Relaxed surfaces of Rb3CoF6 (Fm-3m)

Miller indices refer to the conventional cell with roughly a = 9.0 Å. A slab's termination, or an adsorbate's site, needn't be the most stable one. Unless it was free, the lattice is the bulk crystal's, which may come from another functional.

A (110) slab (4 Co, 24 F and 12 Rb atoms), relaxed in r2SCAN+rVV10 with the first 16 atoms held:
40
Lattice="6.2304 0 0 0 8.8111 0 0 0 27.8426" pbc="T T F"
Rb 0 0 12.364
Rb 3.115 2.203 12.364
F 0 2.569 12.364
Co 0 4.406 12.364
F 0 6.242 12.364
Rb 3.115 6.608 12.364
F 1.299 4.406 13.662
F 4.932 4.406 13.662
F 1.817 0 14.18
F 4.414 0 14.18
Co 3.115 0 15.479
F 3.115 1.836 15.479
Rb 0 2.203 15.479
Rb 3.115 4.406 15.479
Rb 0 6.608 15.479
F 3.115 6.975 15.479
F 1.746 0 8.126
F 4.484 0 8.126
Rb 3.115 4.406 9.065
Co 3.115 0 9.336
Rb 0 1.833 9.377
F 3.115 1.854 9.399
Rb 0 6.978 9.377
F 3.115 6.957 9.399
F 1.826 0 10.661
F 4.405 0 10.661
F 1.308 4.406 11.029
F 4.922 4.406 11.029
F 1.807 0 16.814
F 4.424 0 16.814
F 1.29 4.406 17.182
F 4.941 4.406 17.182
F 0 2.551 18.443
F 0 6.26 18.443
Rb 3.115 2.572 18.466
Co 0 4.406 18.507
Rb 3.115 6.239 18.466
Rb 0 0 18.777
F 1.369 4.406 19.717
F 4.861 4.406 19.717

A (110) slab (6 Co, 36 F and 18 Rb atoms), relaxed in r2SCAN+rVV10 with the first 20 atoms held:
60
Lattice="6.2304 0 0 0 8.8111 0 0 0 34.073" pbc="T T F"
F 1.817 0 14.18
F 4.414 0 14.18
Co 3.115 0 15.479
F 3.115 1.836 15.479
Rb 0 2.203 15.479
Rb 3.115 4.406 15.479
Rb 0 6.608 15.479
F 3.115 6.975 15.479
F 1.817 0 16.777
F 4.414 0 16.777
F 1.299 4.406 17.296
F 4.932 4.406 17.296
Rb 0 0 18.594
Rb 3.115 2.203 18.594
F 0 2.569 18.594
Co 0 4.406 18.594
F 0 6.242 18.594
Rb 3.115 6.608 18.594
F 1.299 4.406 19.893
F 4.932 4.406 19.893
F 1.756 0 8.154
F 4.474 0 8.154
Rb 3.115 4.406 8.915
Co 3.115 0 9.372
Rb 0 1.826 9.388
F 3.115 1.858 9.425
Rb 0 6.986 9.388
F 3.115 6.953 9.425
F 1.819 0 10.701
F 4.412 0 10.701
F 1.305 4.406 10.87
F 4.926 4.406 10.87
F 0 2.571 12.211
Co 0 4.406 12.196
F 0 6.24 12.211
Rb 3.115 2.237 12.281
Rb 3.115 6.574 12.281
Rb 0 0 12.468
F 1.3 4.406 13.515
F 4.93 4.406 13.515
F 1.815 0 20.558
F 4.415 0 20.558
Rb 3.115 4.406 21.605
Rb 0 2.169 21.792
Rb 0 6.642 21.792
Co 3.115 0 21.877
F 3.115 1.835 21.862
F 3.115 6.976 21.862
F 1.811 0 23.203
F 4.42 0 23.203
F 1.297 4.406 23.372
F 4.934 4.406 23.372
F 0 2.548 24.648
F 0 6.263 24.648
Rb 3.115 2.58 24.685
Co 0 4.406 24.701
Rb 3.115 6.231 24.685
Rb 0 0 25.158
F 1.359 4.406 25.919
F 4.871 4.406 25.919
